Relaxed structures: amorphous Si90Ba5Zr5 oxide

A learned potential made each cell by melting and quenching, and DFT then relaxed it at 0 K.

A cell of the glass, with its volume free (Ba2O66Si30Zr2), relaxed in r2SCAN+rVV10:
100
Lattice="11.6176 0 0 0 11.6176 0 0 0 11.6176" pbc="T T T"
Si 3.27 4.845 0.047
Zr 3.264 1.277 0.118
O 3.989 3.387 0.056
O 11.056 8.764 0.247
Si 9.545 9.365 0.24
Si 5.648 2.983 0.299
Si 0.16 4.834 0.291
O 1.732 4.622 0.462
O 1.822 7.421 0.531
Si 6.82 8.593 0.737
O 5.324 1.45 0.772
O 8.466 8.268 0.838
O 2.192 11.185 0.78
Ba 8.371 5.409 0.903
O 6.175 7.125 1.126
O 6.405 3.964 1.24
O 4 5.635 1.214
O 9.513 10.655 1.226
Zr 10.359 0.802 1.731
O 11.023 4.809 1.739
O 6.301 9.653 1.756
Si 4.938 6.621 2.05
Si 2.264 7.652 2.09
O 3.039 1.692 2.236
Si 1.808 10.587 2.196
O 3.864 7.832 2.347
O 8.644 1.786 2.36
O 1.43 9.016 2.351
Ba 6.46 0.167 2.627
O 11.405 2.316 2.584
O 0.36 11.215 2.927
Si 11.051 3.805 3.029
O 1.786 6.439 3.062
O 3.033 10.681 3.277
O 5.544 5.897 3.378
O 4.356 3.58 3.509
Si 8.35 2.788 3.642
Si 3.565 2.177 3.655
O 6.99 3.612 3.738
O 9.545 3.876 3.656
Si 5.613 4.414 4.067
O 0.41 4.463 4.105
O 4.688 1.133 4.408
Si 1.132 5.857 4.419
Si 0.076 11.01 4.592
O 2.455 2.344 4.84
Si 2.76 10.214 4.807
O 10.446 0.354 4.9
O 8.279 1.747 4.897
O 0.13 7.007 4.995
O 2.196 8.711 4.996
O 11.283 9.523 5.095
O 1.535 11.221 5.267
Si 0.708 8.378 5.62
O 4.092 10.468 5.642
O 5.541 4.505 5.676
O 2.083 5.52 5.684
Si 4.684 0.35 5.86
Si 9.366 1.099 5.9
O 6.163 0.085 6.395
Si 2.475 2.147 6.457
O 10.106 2.272 6.678
O 3.691 1.148 6.845
O 1.028 1.601 6.929
O 8.643 0.129 6.953
Si 1.666 4.811 7.098
O 2.688 3.554 7.245
O 0.2 4.089 7.194
O 0.962 8.332 7.215
Si 5.558 4.619 7.289
Si 11.454 2.542 7.508
O 4.302 5.572 7.731
Si 7.182 11.597 7.671
O 6.905 5.387 7.774
O 5.374 3.158 7.969
O 1.51 5.949 8.227
Si 1.654 7.55 8.462
O 7.191 10.204 8.453
O 6.748 1.113 8.705
O 3.251 7.744 8.733
O 7.849 7.754 8.755
O 11.237 2.095 9.034
Si 7.176 6.294 9.126
Si 4.17 6.432 9.101
Si 5.568 2.119 9.226
O 5.646 6.724 9.633
Si 7.684 9.14 9.563
O 0.856 8.058 9.762
O 4.275 1.359 9.871
O 3.386 5.566 10.24
O 8.03 5.584 10.224
O 9.068 9.643 10.315
O 6.26 2.99 10.413
Si 0.026 2.194 10.592
O 6.608 9.01 10.789
O 1.585 1.981 10.893
O 11.132 3.68 11.019
O 11.32 6.239 11.27
Si 0.466 7.672 11.267
O 10.762 1.173 11.506

A cell of the glass, with its volume free (Ba2O66Si31Zr), relaxed in r2SCAN+rVV10:
100
Lattice="11.7029 0 0 0 11.7029 0 0 0 11.7029" pbc="T T T"
O 1.59 1.398 0.078
Si 6.433 5.704 0.087
Si 11.484 6.643 0.438
O 5.364 9.678 0.625
O 0.243 8.229 0.656
O 7.834 5.201 0.78
O 9.882 6.873 0.932
O 0.803 10.676 0.906
O 8.975 0.136 1.282
Si 1.031 0.517 1.271
O 9.75 3.066 1.343
O 0.552 5.64 1.335
O 5.595 6.39 1.303
O 6.464 0.996 1.666
Si 8.764 6.058 1.791
Ba 9.888 9.237 2.243
Si 5.651 9.844 2.169
Si 7.699 0.114 2.261
O 3.917 1.995 2.252
O 7.263 10.251 2.359
O 7.788 7.153 2.531
O 0.635 0.974 2.669
Si 5.149 1.003 2.678
Si 6.128 6.977 2.733
O 4.809 11.107 2.831
Si 9.525 3.513 2.877
O 9.518 5.128 2.868
O 5.509 8.453 2.996
O 8.077 3.097 3.473
Si 3.204 2.682 3.594
O 1.671 3.321 3.702
Ba 1.088 6.056 3.723
O 8.154 0.574 3.75
O 10.714 2.932 3.8
O 5.844 5.941 3.929
O 5.827 1.646 4.037
O 4.147 3.896 4.012
O 10.676 7.363 4.213
Si 7.398 1.909 4.35
O 3.138 1.278 4.429
Si 0.392 2.844 4.624
O 3.308 6.378 4.575
Si 4.489 5.365 4.699
O 10.31 9.823 4.716
O 1.313 10.864 5.061
Si 2.102 0.558 5.424
O 0.831 1.568 5.48
Si 10.485 8.273 5.48
Si 11.563 10.411 5.648
O 7.591 2.183 5.913
O 0.133 3.899 5.884
O 4.889 4.941 6.22
O 0.059 8.922 6.34
O 10.765 11.58 6.434
O 9.447 7.72 6.602
O 2.977 0.439 6.772
O 9.449 3.697 6.997
Si 7.994 3.03 7.233
Si 11.041 3.571 7.282
O 6.957 4.197 7.605
Si 5.488 4.907 7.692
Si 11.244 0.467 7.861
O 11.246 2.074 7.908
O 0.959 11.458 8.094
Si 9.157 7.639 8.204
Si 2.544 0.049 8.291
O 5.608 6.383 8.308
O 11.529 4.655 8.383
O 8.05 1.971 8.466
O 7.624 7.993 8.461
O 4.574 4.05 8.74
O 9.507 6.189 8.864
O 3.361 10.553 8.915
O 10.045 8.765 8.953
O 10.31 11.437 8.972
O 2.587 1.339 9.279
Si 6.312 7.481 9.261
Si 10.697 5.351 9.594
O 5.357 8.697 9.608
Si 10.582 10.029 9.737
Si 7.399 1.823 9.942
O 5.825 2.099 9.926
Si 4.892 3.418 10.197
O 0.401 9.757 10.183
O 7.803 0.351 10.536
O 11.509 6.393 10.524
O 10.261 4.141 10.598
O 6.816 6.761 10.641
Zr 4.217 9.946 10.665
Si 2.967 1.417 10.856
O 3.602 2.899 11.006
O 8.059 2.885 10.975
O 10.189 1.43 11.125
O 9.77 10.352 11.141
O 5.632 4.478 11.152
O 3.858 0.175 11.331
Si 9.186 0.155 11.361
O 2.619 9.048 11.442
Si 9.605 2.951 11.45
Si 1.087 9.391 11.598

A cell of the glass, with its volume free (BaO67Si31Zr2), relaxed in r2SCAN+rVV10:
101
Lattice="11.4107 0 0 0 11.4107 0 0 0 11.4107" pbc="T T T"
O 5.507 10.457 0.46
Si 10.497 7.381 0.596
O 5.098 3.534 0.733
O 4.933 7.781 0.656
Si 8.597 9.58 0.738
O 6.715 1.465 0.807
O 7.67 4.022 0.935
O 9.282 6.319 0.88
Si 10.415 2.51 0.979
Si 1.241 0.739 1.19
O 7.34 8.664 1.212
Si 5.773 9.037 1.207
O 0.6 2.277 1.272
Si 6.482 2.977 1.352
O 10.148 4.002 1.604
Si 8.812 4.968 1.609
O 2.213 6.296 1.555
O 0.031 7.792 1.832
O 2.641 0.445 1.876
O 9.544 1.463 1.859
O 0.136 11.233 1.975
O 2.504 9.013 2.099
O 9.18 10.215 2.087
Si 1.675 7.618 2.215
Si 10.054 0.071 2.543
O 5.405 9.459 2.772
O 6.295 2.975 2.948
Ba 1.358 4.434 3.01
O 8.301 5.446 3.067
Zr 3.34 10.531 3.201
O 3.81 3.452 3.932
O 1.579 7.304 3.878
O 7.008 7.691 3.948
Si 5.389 3.766 4.042
O 5.812 5.347 3.967
O 9.779 0.178 4.132
O 1.561 2.214 4.15
Si 7.251 6.092 4.121
Si 6.375 9.162 4.11
O 3.881 0.751 4.284
O 7.484 10.285 4.373
Si 3.037 2.086 4.672
O 2.306 9.769 4.703
Si 8.442 0.026 5.035
O 7.637 1.424 5.131
Si 1.954 8.254 5.13
O 5.193 9.311 5.184
O 5.781 3.226 5.494
O 7.955 5.894 5.557
O 3.279 7.649 5.922
O 0.69 8.242 6.137
Si 6.948 2.412 6.204
O 3.178 2.318 6.311
Si 4.588 8.46 6.43
O 8.847 11.08 6.531
O 10.144 4.791 6.662
O 7.953 3.527 6.784
Si 8.541 5.022 6.79
O 1.018 3.644 7.041
O 5.809 7.552 6.981
O 6.348 1.618 7.476
Si 2.455 3.055 7.528
O 4.205 9.541 7.556
Si 11.017 3.943 7.74
Si 0.403 8.685 7.655
O 10.858 9.963 7.736
Si 9.364 10.51 7.941
O 3.332 4.356 8.019
O 8.183 5.873 8.12
O 10.29 2.583 8.212
Zr 7.297 7.639 8.278
O 8.39 9.267 8.293
O 11.138 7.407 8.388
O 1.753 9.084 8.413
O 2.132 2.074 8.804
Si 3.199 9.625 8.81
O 9.414 0.293 9.039
Si 6.442 1.93 9.052
O 11.176 4.836 9.085
O 1.954 6.249 9.229
O 3.148 11.15 9.251
Si 9.45 1.875 9.393
Si 3.211 5.265 9.362
Si 0.352 6.306 9.393
O 7.928 2.43 9.458
O 5.375 3.039 9.568
O 4.495 6.186 9.738
O 6.144 0.526 9.806
O 6.33 7.948 9.929
Si 2.503 1.004 9.972
O 3.746 8.703 10.004
Si 4.829 7.607 10.439
O 3.129 4.197 10.579
O 10.098 2.272 10.83
Si 4.308 3.12 10.808
O 3.619 1.674 10.95
O 11.409 6.717 10.882
O 1.306 0.519 10.967
O 8.017 10.785 11.242
Si 6.582 0.131 11.298
O 9.71 8.688 11.409

A cell of the glass, with its volume free (Ba2O66Si30Zr2), relaxed in r2SCAN+rVV10:
100
Lattice="11.2752 0 0 0 11.2752 0 0 0 11.2752" pbc="T T T"
O 10.495 1.892 0.097
O 7.239 10.9 0.12
Si 9.142 2.834 0.218
O 4.406 3.287 0.185
O 1.798 3.597 0.473
O 3.33 0.897 0.608
O 5.853 1.265 1.03
O 3.775 7.738 1.031
O 7.442 7.757 1.013
Si 1.968 0.16 1.15
Si 4.303 2.022 1.181
O 0.83 5.85 1.334
O 11.1 8.439 1.457
Si 6.385 10.898 1.508
O 2.472 9.975 1.612
O 5.114 9.963 1.579
O 9.496 6.394 1.715
O 8.864 2.729 1.787
Si 1.338 4.384 1.847
Si 3.76 9.083 1.902
Si 11.031 6.869 1.952
O 10.064 11.045 1.96
O 1.22 1.017 2.254
Si 8.314 7.352 2.362
Si 10.408 9.569 2.453
Zr 10.596 1.705 2.572
O 0.177 3.549 2.556
O 4.035 2.329 2.704
O 2.704 4.63 2.68
O 7.254 10.941 2.84
O 9.036 8.747 2.933
Si 3.803 3.772 3.539
O 7.574 6.62 3.54
O 3.746 8.718 3.461
O 0.009 6.827 3.567
O 0.192 9.687 3.716
O 5.204 4.408 3.754
Ba 7.6 4.103 4.105
O 9.573 1.832 4.361
O 6.219 9.032 4.422
Si 6.875 10.521 4.37
O 5.705 0.312 4.724
Si 4.66 8.595 4.773
O 2.956 3.329 4.868
Zr 0.285 8.149 4.925
O 0.723 1.787 5.045
O 3.099 0.731 5.205
O 4.618 7.105 5.29
O 8.069 10.545 5.444
Si 2.245 2.073 5.534
Si 4.449 0.063 5.73
Si 10.497 1.769 5.686
O 9.57 5.417 5.738
O 4.185 9.735 5.841
O 1.741 7.428 6.041
O 10.039 8.891 5.998
Ba 7.821 7.19 6.083
Si 9.34 10.285 6.432
O 10.254 0.339 6.46
O 6.118 5.313 6.539
O 10.281 3.007 6.697
Si 4.867 6.254 6.678
Si 10.426 4.647 6.831
O 0.761 5.005 6.752
O 4.946 0.697 7.129
O 2.182 2.282 7.123
Si 1.848 6.183 7.079
O 3.401 5.705 7.155
O 5.392 7.569 7.625
O 8.828 9.892 7.94
O 9.816 5.029 8.319
O 1.385 6.745 8.518
Si 4.668 0.279 8.658
Si 2.227 2.054 8.695
O 4.873 9.979 8.782
O 3.191 0.785 9.048
Si 5.149 8.4 8.982
O 11.098 8.827 9.029
O 0.732 1.72 9.216
Si 9.74 9.687 9.296
O 2.809 3.408 9.361
O 5.77 1.043 9.588
Si 0.552 7.502 9.65
O 3.861 7.794 9.672
O 10.099 11.197 9.721
Si 9.534 5.511 9.83
O 8.165 6.384 9.992
O 6.417 8.293 9.951
Si 11.246 0.857 10.348
O 10.724 6.504 10.271
O 8.899 8.894 10.402
O 7.899 2.173 10.638
Si 7.742 7.798 10.696
Si 6.771 1.081 10.808
Si 3.064 4.014 10.831
O 9.443 4.247 10.821
O 3.265 5.598 10.84
O 1.614 7.811 10.819
Si 3.101 7.197 10.94
O 1.027 11.214 11.124

A cell of the glass, with its volume free (BaO67Si31Zr2), relaxed in r2SCAN+rVV10:
101
Lattice="11.1914 0 0 0 11.1914 0 0 0 11.1914" pbc="T T T"
O 3.875 3.703 0.017
Si 2.817 11.009 0.019
O 10 11.028 0.192
O 7.211 10.825 0.252
O 7.919 7.035 0.425
O 7.787 4.369 0.507
O 10.377 8.552 0.482
Si 11.157 9.984 0.637
Si 9.541 7.17 0.682
Si 6.992 5.742 0.785
Si 5.691 10.528 0.794
Si 8.634 3.101 1.046
O 1.517 3.876 1.205
Ba 3.758 7.784 1.262
Si 3.108 3.705 1.454
O 10.095 3.683 1.47
O 5.369 0.777 1.552
O 5.61 9.23 1.684
O 2.862 11.157 1.655
O 9.72 6.617 2.197
O 0.425 10.222 2.183
O 3.42 2.407 2.299
O 7.911 2.439 2.337
Si 0.281 3.85 2.276
O 3.575 4.997 2.318
O 6.495 5.813 2.312
Si 3.985 0.901 2.359
O 9.243 8.991 3.093
O 0.449 2.563 3.275
O 0.451 5.152 3.299
Si 10.065 7.593 3.418
O 0.467 7.964 3.464
Si 0.78 9.572 3.628
O 8.635 0.318 3.793
Si 8.173 1.867 3.816
O 4.185 0.404 3.861
Si 3.887 4.858 3.925
Si 6.354 6.091 3.889
O 2.33 9.685 4.105
O 4.773 3.553 4.231
O 4.751 6.197 4.218
O 7.012 7.494 4.238
Si 9.25 10.116 4.289
O 9.314 2.781 4.488
O 6.865 2.088 4.734
Si 10.894 2.612 4.727
O 6.946 4.821 4.736
O 10.851 10.143 4.679
O 2.561 4.699 4.768
Si 0.999 5.129 4.87
O 9.501 7.08 4.859
Si 3.406 10.654 4.896
Si 6.107 3.457 5.127
Si 8.114 7.814 5.375
O 0.175 3.917 5.542
O 8.368 9.412 5.465
O 11.188 1.299 5.566
O 2.505 0.422 5.809
O 4.539 9.937 5.816
O 1.045 6.335 5.926
O 5.693 3.418 6.686
O 7.526 7.239 6.726
O 9.162 0.331 6.926
Si 10.684 0.94 7.059
Si 2.365 0.564 7.407
Si 4.999 10.273 7.362
O 6.393 11.153 7.387
O 3.556 7.182 7.468
O 0.778 0.163 7.742
O 2.64 2.079 7.844
O 10.417 2.353 7.784
O 7.548 4.809 7.835
Zr 1.871 6.186 7.757
Si 7.826 0.59 7.876
Si 6.637 3.495 8.01
O 3.613 10.888 8.026
O 7.545 2.177 8.062
O 1.228 4.266 8.077
Si 7.408 6.399 8.081
O 5.359 8.971 8.208
Si 11.045 3.541 8.639
O 5.913 6.563 8.693
O 0.27 6.918 8.685
Si 4.599 7.604 8.658
O 9.955 4.684 8.805
O 8.696 6.91 8.939
O 3.44 4.936 9.185
O 8.396 0.033 9.275
Si 10.13 6.216 9.279
O 5.72 3.638 9.351
Zr 2.411 2.989 9.549
O 0.482 2.915 9.991
O 3.833 7.577 10.04
Si 4.755 4.695 10.12
O 2.67 1.247 10.512
Si 8.538 0.346 10.85
O 10.287 6.143 10.889
O 4.336 10.4 10.924
O 1.422 10.086 11.018
O 8.612 1.96 11.098
O 5.582 5.661 11.14

A cell of the glass, with its volume free (Ba2O66Si31Zr), relaxed in r2SCAN+rVV10:
100
Lattice="11.475 0 0 0 11.475 0 0 0 11.475" pbc="T T T"
O 2.596 3.466 0.012
O 2.853 11.006 0.057
Si 8.667 3.62 0.163
O 5.655 0.832 0.313
O 9.734 4.658 0.813
O 3.349 5.777 1.001
O 0.455 11.24 0.997
O 0.809 5.066 1.124
Si 2.328 4.528 1.219
O 7.61 3.175 1.319
O 11.214 2.617 1.427
Si 1.987 11.407 1.405
O 7.317 10.66 1.509
Si 5.853 11.339 1.599
Si 11.026 4.2 1.699
O 2.447 1.427 1.788
O 4.796 10.137 2.028
O 7.343 5.555 2.287
O 7.292 8.169 2.511
O 9.461 9.694 2.543
Si 7.152 3.986 2.638
O 2.524 3.826 2.662
O 9.603 7.079 2.749
Si 7.836 9.698 2.688
O 5.824 0.903 2.813
O 2.385 10.592 2.755
O 0.448 8.367 2.865
O 5.633 3.544 2.997
Si 8.019 6.811 3.028
Si 2.466 2.284 3.15
Si 10.335 8.485 3.188
Si 3.726 9.827 3.233
O 10.867 4.624 3.264
O 3.102 8.323 3.505
Si 5.346 2.109 3.736
O 8.032 3.59 3.949
O 1.464 6.168 3.938
Si 1.611 7.799 3.906
O 3.784 1.986 4.035
O 1.228 1.945 4.128
O 7.216 10.215 4.114
Si 0.201 5.279 4.51
O 7.802 6.553 4.622
O 4.519 10.338 4.583
O 10.125 8.702 4.781
O 5.788 8.188 5.032
O 6.249 2.004 5.073
Si 5.977 9.799 5.092
Si 7.63 2.825 5.334
O 1.14 8.279 5.407
O 0.537 4.056 5.499
O 10.845 6.296 5.505
Si 0.946 2.494 5.631
Si 6.734 7.078 5.705
O 8.833 1.899 5.792
Si 11.054 7.918 5.865
O 5.737 5.933 6.235
O 11.333 1.578 6.381
O 2.329 2.497 6.474
O 7.268 3.882 6.519
O 6.385 10.127 6.643
O 7.585 7.766 6.932
O 4.626 3.635 7.008
Si 9.869 1.913 7.069
Si 5.923 4.576 7.084
O 10.668 8.245 7.347
Si 3.085 3.491 7.483
O 2.401 4.977 7.545
Si 7.089 9.114 7.731
O 9.901 3.279 7.846
O 9.41 0.615 7.945
Ba 9.937 5.611 8.281
O 6.215 5.003 8.618
O 8.283 9.803 8.56
O 5.963 8.505 8.745
O 0.887 6.851 8.904
O 2.99 2.841 8.975
Si 1.842 5.605 8.961
Ba 0.561 9.328 9.057
Si 8.74 11.278 9.166
O 3.514 9.387 9.535
O 4.57 0.476 9.553
O 0.973 4.357 9.629
O 7.319 0.41 9.689
O 3.201 5.833 9.822
O 6.055 2.652 9.851
Si 6.365 4.217 10.02
Si 4.975 8.643 9.988
Si 1.84 3.046 10.111
Si 5.963 1.093 10.207
O 0.89 1.754 10.271
O 9.914 11.126 10.28
Si 3.983 10.728 10.442
O 7.896 4.491 10.485
O 4.881 7.371 10.933
O 5.343 9.914 10.946
O 9.267 2.298 10.989
O 5.341 4.823 11.097
Si 4.174 5.93 11.093
Zr 10.876 1.177 11.446
